Relaxed structures: P2/c ZnWO4(110) on I4/mmm Ca2ZnN2(001)

2 cells of ZnWO4(110) on 6 of Ca2ZnN2(001), with [001] along [1-10]; the film is strained by +3.0% and +2.5% in the plane and −3.0% along its normal. The learned potential PET-MAD placed the film on the substrate, for up to three pairs of terminations. DFT then relaxed up to 6 Å on each side of the interface, with the rest of the substrate held and the rest of the film rigid, and the same atoms of each slab alone.

The interface (48 Ca, 48 N, 80 O, 20 W and 44 Zn atoms), relaxed in r2SCAN+rVV10:
240
Lattice="3.5633 3.5633 0 -10.6898 10.6898 0 0 0 56" pbc="T T F"
Ca 0.001 0.002 6.645
Ca -3.562 3.565 6.645
Ca 0.001 3.565 6.645
Ca -7.125 7.128 6.645
Ca -3.562 7.128 6.645
Ca -7.125 10.691 6.645
N -1.783 1.784 6.887
N 1.78 1.784 6.887
N -5.347 5.347 6.887
N -1.784 5.347 6.887
N -8.91 8.911 6.887
N -5.347 8.911 6.887
Zn -1.78 1.784 8.714
Zn 1.783 1.784 8.714
Zn -5.344 5.347 8.714
Zn -1.78 5.347 8.714
Zn -8.907 8.91 8.714
Zn -5.344 8.91 8.714
N -1.779 1.78 10.533
N -5.343 5.343 10.533
N -1.779 5.343 10.533
N -8.906 8.906 10.533
N -5.343 8.906 10.533
N -8.906 12.469 10.533
Ca 0 -0.001 10.736
Ca -3.563 3.562 10.736
Ca 0 3.562 10.736
Ca -7.126 7.126 10.736
Ca -3.563 7.126 10.736
Ca -7.126 10.689 10.736
Ca -1.782 1.782 12.902
Ca 1.782 1.782 12.902
Ca -5.345 5.345 12.902
Ca -1.782 5.345 12.902
Ca -8.908 8.908 12.902
Ca -5.345 8.908 12.902
N 0 0 13.115
N -3.563 3.563 13.115
N 0 3.563 13.115
N -7.127 7.127 13.115
N -3.563 7.127 13.115
N -7.127 10.69 13.115
Zn 0 0 14.941
Zn -3.563 3.563 14.941
Zn 0 3.563 14.941
Zn -7.127 7.127 14.941
Zn -3.563 7.127 14.941
Zn -7.127 10.69 14.941
N 0 0 16.768
N -3.563 3.563 16.768
N 0 3.563 16.768
N -7.127 7.127 16.768
N -3.563 7.127 16.768
N -7.127 10.69 16.768
Ca -1.782 1.782 16.98
Ca 1.782 1.782 16.98
Ca -5.345 5.345 16.98
Ca -1.782 5.345 16.98
Ca -8.908 8.908 16.98
Ca -5.345 8.908 16.98
Ca 0 0 19.167
Ca -3.563 3.563 19.167
Ca 0 3.563 19.167
Ca -7.127 7.127 19.167
Ca -3.563 7.127 19.167
Ca -7.127 10.69 19.167
N -1.782 1.782 19.38
N 1.782 1.782 19.38
N -5.345 5.345 19.38
N -1.782 5.345 19.38
N -8.908 8.908 19.38
N -5.345 8.908 19.38
Zn -1.782 1.782 21.206
Zn 1.782 1.782 21.206
Zn -5.345 5.345 21.206
Zn -1.782 5.345 21.206
Zn -8.908 8.908 21.206
Zn -5.345 8.908 21.206
N -1.782 1.782 23.033
N 1.782 1.782 23.033
N -5.345 5.345 23.033
N -1.782 5.345 23.033
N -8.908 8.908 23.033
N -5.345 8.908 23.033
Ca 0 0 23.245
Ca -3.563 3.563 23.245
Ca 0 3.563 23.245
Ca -7.127 7.127 23.245
Ca -3.563 7.127 23.245
Ca -7.127 10.69 23.245
Ca -5.339 5.341 25.42
Ca -8.91 8.917 25.424
Ca -5.341 8.901 25.39
Ca -1.797 5.347 25.457
Ca 1.774 5.342 25.537
N -7.12 7.129 25.535
Ca -8.889 12.458 25.453
N -0.009 0.012 25.56
N -3.55 7.116 25.603
N 0.012 7.111 25.577
N -7.131 10.697 25.631
N -0.007 3.553 26.037
Zn -3.576 10.665 27.338
Zn -0.024 0.068 27.388
Zn -3.502 7.075 27.423
Zn -0.032 7.09 27.406
Zn -7.111 10.717 27.453
Zn -0.008 3.499 27.858
N -3.586 10.646 29.128
N -0.14 0.211 29.169
N 0.02 6.976 29.2
N -3.527 7.069 29.23
Ca -5.285 8.855 29.279
N -7.083 10.713 29.275
Ca -8.76 12.446 29.494
Ca -1.911 5.404 29.626
Ca -8.761 8.81 29.665
N 0.088 3.483 29.834
Ca -5.433 5.495 29.78
Ca 1.642 5.409 29.876
O -5.376 7.784 31.308
O -1.756 3.992 31.534
O 1.39 2.013 31.68
W 0.068 3.345 31.751
O -7.765 9.327 31.859
O 0.919 4.852 32.207
Zn -8.616 11.055 32.304
W -6.17 8.759 32.507
Zn -3.042 4.603 32.667
O -1.412 8.394 32.684
O -6.804 13.856 32.739
O -5.141 10.174 32.784
O -0.546 2.603 33.428
O -2.284 6.093 33.85
O -6.279 7.667 33.932
O -7.609 11.586 33.893
Zn 1.337 5.419 34.152
W -1.948 7.936 34.36
W -7.202 13.427 34.395
O -3.229 3.666 34.491
O -3.611 8.488 34.512
O 1.837 3.414 34.556
O -8.719 9.169 34.63
Zn -4.59 10.789 34.59
O -4.56 5.661 35.336
O -9.858 11.223 35.368
Zn 0.222 2.501 35.521
O -0.767 4.391 35.48
O -6.169 9.869 35.466
W -2.391 5.012 35.617
W -7.825 10.501 35.65
Zn -5.166 7.604 35.671
O -1.996 6.846 36.121
O -7.401 12.301 36.187
O -1.752 1.831 36.307
O -7.093 7.141 36.312
O -2.938 4.509 37.256
O -8.283 9.854 37.256
O 0.891 2.999 37.391
O -4.454 8.344 37.391
Zn -1.272 7.489 37.921
Zn -6.617 12.833 37.921
W 1.312 4.847 37.966
W -4.032 10.192 37.966
O -0.136 0.539 38.13
O -0.359 5.419 38.106
O -5.481 5.884 38.13
O -5.704 10.764 38.106
O -1.337 2.595 38.923
O -2.898 6.62 38.944
O -6.682 7.94 38.923
O -8.243 11.965 38.944
W 0.776 1.851 39.088
Zn -1.987 4.553 39.134
W -4.569 7.196 39.088
Zn -7.332 9.898 39.134
O 1.2 3.699 39.662
O -4.145 9.044 39.662
O -3.883 3.965 39.795
O -9.228 9.31 39.795
O 0.277 1.328 40.752
O -5.068 6.673 40.752
O -1.239 5.163 40.886
O -6.584 10.508 40.886
Zn 1.943 4.307 41.417
Zn -3.402 9.652 41.417
W -0.817 7.011 41.462
W -6.162 12.356 41.462
O -2.266 2.703 41.626
O -2.489 7.583 41.602
O -7.611 8.048 41.626
O -7.834 12.928 41.602
O 0.317 3.439 42.44
O -3.467 4.759 42.419
O -5.028 8.784 42.44
O -8.812 10.104 42.419
Zn 1.228 1.372 42.63
W -1.354 4.015 42.584
Zn -4.117 6.717 42.63
W -6.699 9.36 42.584
O -0.93 5.863 43.158
O -6.275 11.208 43.158
O -0.668 0.784 43.291
O -6.013 6.128 43.291
O -1.846 3.481 44.237
O -7.191 8.825 44.237
O 1.96 1.982 44.396
O -3.385 7.327 44.396
W 2.391 3.797 44.93
Zn -0.208 6.506 44.927
W -2.954 9.142 44.93
Zn -5.553 11.851 44.927
O 0.735 4.386 45.092
O -4.398 4.897 45.14
O -4.61 9.731 45.092
O -9.743 10.242 45.14
O -1.811 5.625 45.949
O -7.156 10.97 45.949
O -0.308 1.535 45.999
O -5.653 6.879 45.999
Zn -0.965 3.494 46.091
W -3.471 6.191 46.135
Zn -6.31 8.839 46.091
W -8.816 11.536 46.135
O 2.274 2.696 46.691
O -2.826 2.969 46.738
O -3.071 8.04 46.691
O -8.171 8.314 46.738
O -0.456 4.102 47.847
O -3.962 5.706 47.776
O -5.801 9.447 47.847
O -9.307 11.051 47.776
Zn 3.085 3.812 48.092
Zn -2.26 9.157 48.092
W 0.435 5.578 48.27
W -4.91 10.923 48.27
O 1.984 4.984 49.004
O -3.361 10.329 49.004
O -0.505 6.524 49.352
O -5.85 11.869 49.352

The strained slab of P2/c ZnWO4(110) alone (80 O, 20 W and 20 Zn atoms), relaxed in r2SCAN+rVV10:
120
Lattice="3.5633 3.5633 0 -10.6898 10.6898 0 0 0 32" pbc="T T F"
O -5.428 8.002 6.785
O 0.963 2.058 7.372
O -1.73 3.642 7.378
O -7.658 9.656 7.522
Zn -8.724 11.135 8.013
W -6.122 8.875 8.078
W -0.193 3.151 8.187
Zn -2.92 4.747 8.396
O -5.008 10.197 8.501
O 0.552 4.701 8.582
O -4.83 4.878 8.569
O -6.846 13.899 8.645
O -6.21 7.772 9.573
O -0.698 2.359 9.701
O -2.216 6.13 9.674
O -7.69 11.57 9.727
W -1.861 8.005 10.194
O -3.523 8.564 10.335
Zn -4.448 10.757 10.27
W -7.217 13.369 10.283
O -3.193 3.748 10.358
Zn 0.96 5.337 10.392
O 1.797 3.273 10.508
O -8.709 9.119 10.473
O -4.5 5.743 11.197
O -0.735 4.501 11.335
O -6.117 9.843 11.277
O -9.866 11.123 11.295
Zn -5.195 7.756 11.383
Zn 0.263 2.328 11.535
W -2.395 5.091 11.475
W -7.784 10.432 11.46
O -1.963 6.901 11.97
O -7.362 12.235 12.05
O -1.705 1.86 12.181
O -7.07 7.157 12.153
O -2.903 4.524 13.109
O -8.248 9.869 13.109
O 0.926 3.014 13.244
O -4.419 8.359 13.244
W 1.347 4.862 13.819
Zn -1.237 7.504 13.774
W -3.997 10.207 13.819
Zn -6.582 12.848 13.774
O -0.101 0.554 13.983
O -0.324 5.434 13.959
O -5.446 5.899 13.983
O -5.669 10.779 13.959
O -1.302 2.61 14.776
O -2.863 6.635 14.797
O -6.647 7.955 14.776
O -8.208 11.98 14.797
W 0.811 1.866 14.941
W -4.534 7.211 14.941
Zn -1.952 4.568 14.987
Zn -7.297 9.913 14.987
O 1.235 3.714 15.515
O -4.11 9.059 15.515
O -3.848 3.98 15.648
O -9.193 9.325 15.648
O 0.312 1.343 16.605
O -5.033 6.688 16.605
O -1.204 5.178 16.739
O -6.549 10.523 16.739
Zn 1.978 4.322 17.27
W -0.782 7.026 17.314
Zn -3.367 9.667 17.27
W -6.127 12.371 17.314
O -2.231 2.718 17.479
O -2.454 7.598 17.454
O -7.576 8.063 17.479
O -7.799 12.942 17.454
O 0.352 3.454 18.293
O -3.432 4.774 18.272
O -4.993 8.799 18.293
O -8.777 10.118 18.272
W -1.319 4.03 18.436
W -6.664 9.375 18.436
Zn 1.263 1.387 18.483
Zn -4.082 6.732 18.483
O -0.895 5.878 19.011
O -6.24 11.223 19.011
O -0.633 0.798 19.144
O -5.978 6.143 19.144
O -1.811 3.495 20.09
O -7.156 8.84 20.09
O 1.995 1.997 20.249
O -3.349 7.342 20.249
W 2.426 3.812 20.783
Zn -0.173 6.521 20.779
W -2.919 9.157 20.783
Zn -5.518 11.866 20.779
O 0.769 4.401 20.945
O -4.575 9.746 20.945
O -4.363 4.912 20.992
O -9.708 10.257 20.992
O -1.776 5.64 21.802
O -7.121 10.985 21.802
O -0.273 1.549 21.852
Zn -0.93 3.509 21.944
O -5.618 6.894 21.852
Zn -6.275 8.854 21.944
W -3.436 6.206 21.988
W -8.781 11.551 21.988
O 2.309 2.71 22.544
O -3.035 8.055 22.544
O -2.791 2.984 22.59
O -8.136 8.329 22.59
O -3.927 5.721 23.629
O -9.272 11.066 23.629
O -0.421 4.117 23.7
O -5.766 9.462 23.7
Zn 3.12 3.827 23.945
Zn -2.225 9.172 23.945
W 0.47 5.593 24.122
W -4.875 10.938 24.122
O 2.019 4.999 24.857
O -3.326 10.344 24.857
O -0.47 6.539 25.205
O -5.815 11.884 25.205

The interface (48 Ca, 48 N, 80 O, 20 W and 44 Zn atoms), relaxed in r2SCAN+rVV10:
240
Lattice="3.5633 3.5633 0 -10.6898 10.6898 0 0 0 57.6" pbc="T T F"
Ca 0.001 0.002 7.112
Ca -3.562 3.565 7.112
Ca 0.001 3.565 7.112
Ca -7.125 7.128 7.112
Ca -3.562 7.128 7.112
Ca -7.125 10.691 7.112
N -1.783 1.784 7.354
N 1.78 1.784 7.354
N -5.347 5.347 7.354
N -1.784 5.347 7.354
N -8.91 8.911 7.354
N -5.347 8.911 7.354
Zn -1.78 1.784 9.181
Zn 1.783 1.784 9.181
Zn -5.344 5.347 9.181
Zn -1.78 5.347 9.181
Zn -8.907 8.91 9.181
Zn -5.344 8.91 9.181
N -1.779 1.78 11
N -5.343 5.343 11
N -1.779 5.343 11
N -8.906 8.906 11
N -5.343 8.906 11
N -8.906 12.469 11
Ca 0 -0.001 11.203
Ca -3.563 3.562 11.203
Ca 0 3.562 11.203
Ca -7.126 7.126 11.203
Ca -3.563 7.126 11.203
Ca -7.126 10.689 11.203
Ca -1.782 1.782 13.37
Ca 1.782 1.782 13.37
Ca -5.345 5.345 13.37
Ca -1.782 5.345 13.37
Ca -8.908 8.908 13.37
Ca -5.345 8.908 13.37
N 0 0 13.582
N -3.563 3.563 13.582
N 0 3.563 13.582
N -7.127 7.127 13.582
N -3.563 7.127 13.582
N -7.127 10.69 13.582
Zn 0 0 15.408
Zn -3.563 3.563 15.408
Zn 0 3.563 15.408
Zn -7.127 7.127 15.408
Zn -3.563 7.127 15.408
Zn -7.127 10.69 15.408
N 0 0 17.235
N -3.563 3.563 17.235
N 0 3.563 17.235
N -7.127 7.127 17.235
N -3.563 7.127 17.235
N -7.127 10.69 17.235
Ca -1.782 1.782 17.447
Ca 1.782 1.782 17.447
Ca -5.345 5.345 17.447
Ca -1.782 5.345 17.447
Ca -8.908 8.908 17.447
Ca -5.345 8.908 17.447
Ca 0 0 19.634
Ca -3.563 3.563 19.634
Ca 0 3.563 19.634
Ca -7.127 7.127 19.634
Ca -3.563 7.127 19.634
Ca -7.127 10.69 19.634
N -1.782 1.782 19.847
N 1.782 1.782 19.847
N -5.345 5.345 19.847
N -1.782 5.345 19.847
N -8.908 8.908 19.847
N -5.345 8.908 19.847
Zn -1.782 1.782 21.673
Zn 1.782 1.782 21.673
Zn -5.345 5.345 21.673
Zn -1.782 5.345 21.673
Zn -8.908 8.908 21.673
Zn -5.345 8.908 21.673
N -1.782 1.782 23.5
N 1.782 1.782 23.5
N -5.345 5.345 23.5
N -1.782 5.345 23.5
N -8.908 8.908 23.5
N -5.345 8.908 23.5
Ca 0 0 23.712
Ca -3.563 3.563 23.712
Ca 0 3.563 23.712
Ca -7.127 7.127 23.712
Ca -3.563 7.127 23.712
Ca -7.127 10.69 23.712
Ca -1.779 1.778 25.904
Ca -1.788 5.333 25.897
Ca -8.901 8.909 25.905
Ca -5.35 8.902 25.908
Ca -1.788 8.899 25.902
Ca -8.901 12.47 25.911
N -0.002 3.561 26.053
N -3.571 7.118 26.142
N 0.001 7.118 26.056
N -7.12 10.687 26.077
N -3.566 10.69 26.051
N -10.685 10.691 26.155
Zn 0.034 3.536 27.875
Zn -0.045 7.079 27.876
Zn -3.569 10.635 27.873
Zn -7.098 10.715 27.903
Zn -3.604 7.087 27.979
Zn -10.67 10.702 27.994
N 0.069 3.513 29.666
N -0.107 7.04 29.669
N -3.575 10.562 29.661
N -7.095 10.745 29.703
N -3.617 7.035 29.804
N -10.647 10.7 29.823
Ca -1.798 5.228 30.049
Ca -1.838 8.837 30.005
Ca -8.819 8.893 30.086
Ca -8.878 12.486 30.058
Ca 1.754 5.331 30.208
Ca -5.384 8.883 30.273
O -1.866 3.737 31.88
O -7.212 8.699 31.911
O 1.033 4.835 32.874
O -4.318 9.758 32.929
W -2.223 3.002 33.409
W -7.568 7.963 33.457
O -0.155 2.298 33.596
O -5.437 7.257 33.636
O -0.383 7.17 33.653
O -5.705 12.054 33.708
Zn -4.913 5.426 33.943
Zn 0.268 0.524 34.15
O 2.363 2.904 34.337
O -2.91 7.914 34.412
O -1.222 4.319 34.481
O -6.556 9.287 34.507
W 0.74 3.661 34.691
W -4.58 8.674 34.675
Zn -1.823 6.172 34.869
Zn -7.038 11.189 34.912
O 1.25 5.38 35.297
O -4.066 10.423 35.302
O -8.986 10.877 35.367
O -3.693 5.535 35.469
O 0.403 2.926 36.303
O -4.934 8.11 36.356
O -1.028 6.748 36.548
O -6.368 12.08 36.527
Zn -6.814 7.625 37.026
Zn -1.455 2.343 37.067
W -9.5 10.347 37.12
O 3.071 3.834 37.174
W -4.192 5.024 37.157
O -2.317 9.144 37.233
O -7.411 9.644 37.227
O -2.069 4.298 37.263
O 0.513 5.027 38.087
O -3.271 6.346 38.066
O -4.832 10.371 38.087
O -8.616 11.691 38.066
W -1.159 5.603 38.23
W -6.504 10.947 38.23
Zn 1.424 2.96 38.277
Zn -3.921 8.305 38.277
O -0.735 7.451 38.804
O -6.08 12.796 38.804
O -0.472 2.371 38.938
O -5.817 7.716 38.938
O -1.657 5.079 39.894
O -7.002 10.424 39.894
O 2.171 3.569 40.029
O -3.174 8.914 40.029
W -0.97 1.854 40.604
Zn -3.555 4.495 40.559
W -6.315 7.199 40.604
Zn -8.899 9.84 40.559
O 0.921 5.989 40.744
O -4.424 11.334 40.744
O -4.2 6.454 40.769
O -9.545 11.799 40.769
O -0.056 3.165 41.561
O -1.617 7.19 41.583
O -5.401 8.51 41.561
O -6.962 12.535 41.583
W 2.056 2.421 41.726
W -3.289 7.766 41.726
Zn -0.706 5.124 41.772
Zn -6.051 10.468 41.772
O 2.481 4.27 42.3
O -2.864 9.614 42.3
O -2.602 4.535 42.433
O -7.947 9.88 42.433
O 1.558 1.898 43.39
O -3.787 7.243 43.39
O 0.042 5.733 43.525
O -5.303 11.078 43.525
Zn -0.339 1.314 44.055
W -3.1 4.018 44.1
Zn -5.684 6.659 44.055
W -8.445 9.363 44.1
O -1.209 8.153 44.24
O -6.553 13.498 44.24
O -0.985 3.273 44.264
O -6.33 8.618 44.264
O 1.577 4.037 45.103
O -2.196 5.329 45.053
O -3.768 9.382 45.103
O -7.541 10.674 45.053
W -0.094 4.603 45.203
W -5.439 9.948 45.203
Zn -2.809 7.315 45.329
Zn -8.154 12.659 45.329
O 0.336 6.442 45.784
O -5.009 11.787 45.784
O 0.668 1.445 45.949
O -4.677 6.79 45.949
O -0.635 4.087 46.883
O -5.979 9.432 46.883
O -1.935 8.022 46.953
O -7.28 13.366 46.953
Zn -2.605 3.617 47.501
Zn -7.95 8.962 47.501
W 0.313 0.825 47.636
W -5.032 6.17 47.636
O -3.04 5.528 47.839
O -8.385 10.873 47.839
O -1.326 1.592 47.9
O -6.671 6.937 47.9
Zn 0.667 4.142 48.347
Zn -4.678 9.486 48.347
O 1.21 2.267 48.606
O -0.34 6.147 48.631
O -4.135 7.612 48.606
O -5.685 11.492 48.631
W -2.051 6.834 48.945
W -7.396 12.179 48.945
O -1.68 8.61 49.304
O -7.024 13.955 49.304
O -2.395 6.21 50.48
O -7.739 11.555 50.48

The strained slab of P2/c ZnWO4(110) alone (80 O, 20 W and 20 Zn atoms), relaxed in r2SCAN+rVV10:
120
Lattice="3.5633 3.5633 0 -10.6898 10.6898 0 0 0 32" pbc="T T F"
O -1.876 3.595 6.64
O -7.179 8.62 6.724
O 0.969 4.761 7.871
O -4.255 9.725 7.902
W -2.186 2.956 8.172
W -7.486 7.966 8.256
O -0.198 2.243 8.55
O -0.337 7.189 8.511
O -5.413 7.233 8.598
O -5.617 12.099 8.605
Zn -4.877 5.388 8.758
Zn 0.266 0.472 9.03
O 2.341 2.892 9.281
O -1.234 4.292 9.331
O -2.876 7.893 9.355
O -6.509 9.286 9.381
W 0.716 3.66 9.601
W -4.53 8.685 9.574
Zn -1.747 6.156 9.697
Zn -6.914 11.171 9.737
O 1.21 5.308 10.285
O -4.069 10.389 10.261
O -8.98 10.861 10.287
O -3.69 5.519 10.362
O 0.379 2.886 11.229
O -4.914 8.103 11.275
O -1.039 6.731 11.441
O -6.387 12.069 11.422
Zn -1.469 2.363 11.941
Zn -6.782 7.606 11.872
W -4.198 5.015 12.022
W -9.505 10.338 11.994
O 3.08 3.788 12.08
O -2.315 9.125 12.136
O -7.422 9.627 12.139
O -2.083 4.287 12.165
O 0.498 5.015 12.976
O -3.286 6.335 12.954
O -4.846 10.36 12.976
O -8.63 11.68 12.954
W -1.173 5.591 13.119
W -6.518 10.936 13.119
Zn 1.409 2.948 13.165
Zn -3.935 8.293 13.165
O -0.749 7.439 13.693
O -6.094 12.784 13.693
O -0.487 2.36 13.826
O -5.832 7.705 13.826
O -1.671 5.068 14.783
O -7.016 10.413 14.783
O 2.157 3.558 14.918
O -3.188 8.903 14.918
Zn -3.569 4.484 15.448
Zn -8.914 9.829 15.448
W -0.984 1.843 15.493
W -6.329 7.188 15.493
O 0.907 5.978 15.633
O -4.438 11.323 15.633
O -4.215 6.443 15.657
O -9.56 11.788 15.657
O -0.07 3.154 16.45
O -5.415 8.499 16.45
O -1.631 7.179 16.471
O -6.976 12.524 16.471
W 2.042 2.41 16.615
W -3.303 7.755 16.615
Zn -0.72 5.112 16.661
Zn -6.065 10.457 16.661
O 2.466 4.258 17.189
O -2.879 9.603 17.189
O -2.616 4.523 17.322
O -7.961 9.868 17.322
O 1.544 1.887 18.279
O -3.801 7.231 18.279
O 0.027 5.722 18.413
O -5.318 11.066 18.413
Zn -0.353 1.303 18.944
Zn -5.698 6.648 18.944
W -3.114 4.006 18.988
W -8.459 9.351 18.988
O -1.223 8.141 19.128
O -6.568 13.486 19.128
O -1 3.262 19.153
O -6.345 8.607 19.153
O -2.21 5.318 19.942
O -7.555 10.662 19.942
O 1.563 4.025 19.992
O -3.782 9.37 19.992
W -0.109 4.592 20.092
W -5.454 9.937 20.092
Zn -2.824 7.303 20.217
Zn -8.169 12.648 20.217
O 0.322 6.431 20.672
O -5.023 11.776 20.672
O 0.654 1.434 20.838
O -4.691 6.779 20.838
O -0.649 4.075 21.772
O -1.949 8.01 21.841
O -5.994 9.42 21.772
O -7.294 13.355 21.841
Zn -2.619 3.606 22.39
Zn -7.964 8.951 22.39
W 0.299 0.814 22.524
W -5.046 6.159 22.524
O -3.054 5.517 22.727
O -8.399 10.862 22.727
O -1.34 1.58 22.788
O -6.685 6.925 22.788
Zn 0.653 4.13 23.235
Zn -4.692 9.475 23.235
O 1.196 2.255 23.495
O -0.354 6.136 23.52
O -4.149 7.6 23.495
O -5.699 11.481 23.52
W -2.065 6.823 23.833
W -7.41 12.168 23.833
O -1.694 8.598 24.193
O -7.039 13.943 24.193
O -2.409 6.198 25.369
O -7.754 11.543 25.369
